Relaxed structures: β-Al0.75In0.25GaO3/β-Al1.25In0.25Ga0.5O3 on β-Al1.25In0.25Ga0.5O3(010)

Each layer is strained to the substrate's lattice, and an alloy is one ordered cell. In a superlattice, the layers' middles were held while the interfaces relaxed.

A superlattice of the two layers (Al28Ga21In7O84), relaxed in r2SCAN:
140
Lattice="5.743 0 0 -2.8324 11.8224 0 0 0 21.1354" pbc="T T T"
Ga 4.269 0.965 -0.001
O 0.162 1.773 0.004
O 2.64 1.865 0.008
In 2.947 4.028 0.013
O 0.132 6.026 0.014
O 2.887 6.146 0.017
Al -0.009 7.905 0.016
O 0.139 9.814 0.014
O 2.717 9.922 0.007
Al -1.434 10.723 -0.001
Al 1.284 1.749 1.516
O 1.447 3.742 1.526
O 4.35 3.919 1.523
Ga 0.063 4.975 1.524
Ga 2.945 7.18 1.53
O -1.147 7.941 1.53
O 1.316 8.071 1.509
Al 1.529 9.954 1.515
O -1.401 11.707 1.466
O 1.396 11.765 1.523
Ga 4.27 0.966 3.042
O 0.164 1.778 3.034
O 2.643 1.869 3.034
In 2.958 4.03 3.039
O 0.131 6.017 3.04
O 2.887 6.146 3.041
Al -0.01 7.888 3.043
O 0.183 9.778 3.044
O 2.688 9.857 3.038
Ga -1.433 10.728 3.024
Al 1.279 1.774 4.556
O 1.455 3.746 4.556
O 4.351 3.923 4.556
Ga 0.067 4.973 4.556
Ga 2.946 7.175 4.556
O -1.144 7.931 4.556
O 1.311 8.051 4.556
Al 1.523 9.935 4.556
O -1.4 11.744 4.556
O 1.404 11.753 4.556
Ga 4.269 0.964 6.075
O 0.157 1.793 6.075
O 2.646 1.876 6.075
In 2.961 4.034 6.075
O 0.131 6.011 6.075
O 2.891 6.147 6.075
Al -0.009 7.879 6.075
O 0.181 9.772 6.075
O 2.688 9.848 6.075
Ga -1.435 10.719 6.075
Al 1.278 1.767 7.594
O 1.45 3.742 7.592
O 4.35 3.921 7.594
Ga 0.064 4.973 7.593
Ga 2.947 7.177 7.59
O -1.144 7.935 7.592
O 1.313 8.055 7.597
Al 1.522 9.942 7.594
O -1.398 11.741 7.596
O 1.402 11.759 7.597
Ga 4.267 0.958 9.124
O 0.163 1.768 9.117
O 2.642 1.863 9.113
In 2.952 4.024 9.108
O 0.135 6.017 9.108
O 2.888 6.142 9.104
Al -0.005 7.89 9.107
O 0.185 9.785 9.109
O 2.681 9.873 9.115
Ga -1.434 10.726 9.123
Al 1.278 1.738 10.638
O 1.445 3.726 10.629
O 4.353 3.917 10.614
Ga 0.067 4.971 10.62
Ga 2.944 7.177 10.616
O -1.148 7.942 10.614
O 1.317 8.074 10.635
Al 1.526 9.968 10.636
O -1.395 11.701 10.679
O 1.4 11.794 10.678
Al 4.271 0.956 12.143
O 0.123 1.727 12.136
O 2.692 1.834 12.132
In 2.958 4.01 12.127
O 0.134 6.024 12.127
O 2.888 6.134 12.124
Al -0.005 7.904 12.126
O 0.141 9.812 12.128
O 2.72 9.917 12.134
Al -1.433 10.717 12.142
O 4.231 0.009 13.635
Al 1.277 1.71 13.632
O 1.441 3.71 13.631
O 4.359 3.913 13.633
Ga 0.072 4.969 13.632
Ga 2.942 7.177 13.629
O -1.152 7.949 13.63
O 1.321 8.093 13.635
Al 1.53 9.993 13.633
O -1.393 11.66 13.634
Al 4.27 0.949 15.133
O 0.13 1.702 15.133
O 2.687 1.82 15.133
In 2.95 3.999 15.133
O 0.139 6.031 15.133
O 2.886 6.129 15.133
Al -0.002 7.916 15.133
O 0.145 9.826 15.133
O 2.713 9.941 15.133
Al -1.433 10.726 15.133
O 4.229 0.013 16.634
Al 1.278 1.703 16.634
O 1.436 3.707 16.634
O 4.358 3.91 16.634
Ga 0.069 4.969 16.634
Ga 2.942 7.178 16.634
O -1.152 7.953 16.634
O 1.323 8.097 16.634
Al 1.529 9.999 16.634
O -1.391 11.657 16.634
Al 4.271 0.958 18.123
O 0.131 1.711 18.134
O 2.688 1.826 18.139
In 2.952 4.009 18.136
O 0.135 6.03 18.136
O 2.886 6.136 18.139
Al -0.005 7.913 18.136
O 0.142 9.818 18.134
O 2.719 9.926 18.131
Al -1.432 10.725 18.137
Al 1.284 1.72 19.629
O 1.442 3.727 19.631
O 4.352 3.916 19.645
Ga 0.065 4.973 19.642
Ga 2.942 7.181 19.643
O -1.15 7.948 19.643
O 1.319 8.09 19.639
Al 1.533 9.979 19.634
O -1.398 11.664 19.638
O 1.395 11.8 19.584
